Relaxed surfaces of SiRh2 (Fm-3m)

Miller indices refer to the conventional cell with roughly a = 5.6 Å. A slab's termination, or an adsorbate's site, needn't be the most stable one. Unless it was free, the lattice is the bulk crystal's, which may come from another functional.

A (111) slab (10 Rh and 5 Si atoms), relaxed in r2SCAN:
15
Lattice="3.9399 0 0 -1.9699 3.412 0 0 0 28.8161" pbc="T T F"
Rh 1.97 1.137 7.208
Si 0 0 8
Rh 0 2.275 8.807
Rh 0 0 10.414
Si 0 2.275 11.196
Rh 1.97 1.137 11.996
Rh 0 2.275 13.609
Si 1.97 1.137 14.408
Rh 0 0 15.207
Rh 1.97 1.137 16.82
Si 0 0 17.62
Rh 0 2.275 18.402
Rh 0 0 20.01
Si 0 2.275 20.817
Rh 1.97 1.137 21.608

A (110) slab (16 Rh and 8 Si atoms), relaxed in r2SCAN:
24
Lattice="3.9399 0 0 0 5.5719 0 0 0 28.1296" pbc="T T F"
Rh 1.97 1.443 7.172
Rh 1.97 4.129 7.172
Si 0 0 7.266
Rh 0 1.401 9.162
Si 1.97 2.786 9.15
Rh 0 4.17 9.162
Si 0 0 11.115
Rh 1.97 1.391 11.113
Rh 1.97 4.181 11.113
Rh 0 1.395 13.078
Si 1.97 2.786 13.081
Rh 0 4.177 13.078
Si 0 0 15.049
Rh 1.97 1.391 15.052
Rh 1.97 4.181 15.052
Rh 0 1.395 17.017
Si 1.97 2.786 17.015
Rh 0 4.177 17.017
Si 0 0 18.979
Rh 1.97 1.385 18.968
Rh 1.97 4.187 18.968
Si 1.97 2.786 20.863
Rh 0 1.343 20.958
Rh 0 4.229 20.958

A (331) slab (20 Rh and 10 Si atoms), relaxed in r2SCAN:
30
Lattice="3.9399 0 0 1.9699 8.5868 0 0 0 26.4836" pbc="T T F"
Rh 1.97 1.354 7.22
Si 3.94 0.045 7.623
Rh 3.94 7.181 7.87
Rh 3.94 4.563 8.376
Si 1.97 3.164 8.76
Rh 3.94 1.85 9.138
Rh 1.97 7.669 9.778
Si 3.94 6.297 10.061
Rh 1.97 4.95 10.341
Rh 1.97 2.246 11.023
Si 3.94 0.898 11.344
Rh 3.94 8.126 11.656
Rh 3.94 5.414 12.285
Si 1.97 4.071 12.591
Rh 3.94 2.715 12.916
Rh 1.97 8.583 13.567
Si 3.94 7.227 13.893
Rh 1.97 5.884 14.199
Rh 1.97 3.172 14.828
Si 3.94 1.813 15.139
Rh 1.97 0.465 15.461
Rh 3.94 6.349 16.143
Si 1.97 5.001 16.423
Rh 3.94 3.63 16.706
Rh 3.94 0.862 17.345
Si 3.94 8.135 17.724
Rh 1.97 6.736 18.107
Rh 1.97 4.118 18.613
Si 3.94 2.667 18.861
Rh 1.97 1.357 19.263

A (100) slab (24 Rh and 12 Si atoms), relaxed in r2SCAN with the first 12 atoms held:
36
Lattice="5.5719 0 0 0 5.5719 0 0 0 29.6626" pbc="T T F"
Rh 1.393 1.393 12.742
Rh 4.179 1.393 12.742
Rh 1.393 4.179 12.742
Rh 4.179 4.179 12.742
Si 2.786 0 14.135
Si 0 2.786 14.135
Rh 1.393 1.393 15.528
Rh 4.179 1.393 15.528
Rh 1.393 4.179 15.528
Rh 4.179 4.179 15.528
Si 0 0 16.921
Si 2.786 2.786 16.921
Rh 1.015 1.015 7.306
Rh 3.801 1.771 7.306
Rh 1.771 3.801 7.306
Rh 4.557 4.557 7.306
Si 2.786 0 8.577
Si 0 2.786 8.577
Rh 1.395 1.395 9.962
Rh 4.181 1.391 9.962
Rh 1.391 4.181 9.962
Rh 4.177 4.177 9.962
Si 0 0 11.349
Si 2.786 2.786 11.349
Rh 1.394 1.394 18.301
Rh 4.18 1.392 18.301
Rh 1.392 4.18 18.301
Rh 4.178 4.178 18.301
Si 2.786 0 19.702
Si 0 2.786 19.702
Rh 1.393 1.393 21.094
Rh 4.179 1.393 21.094
Rh 1.393 4.179 21.094
Rh 4.179 4.179 21.094
Si 0 0 22.284
Si 2.786 2.786 22.284
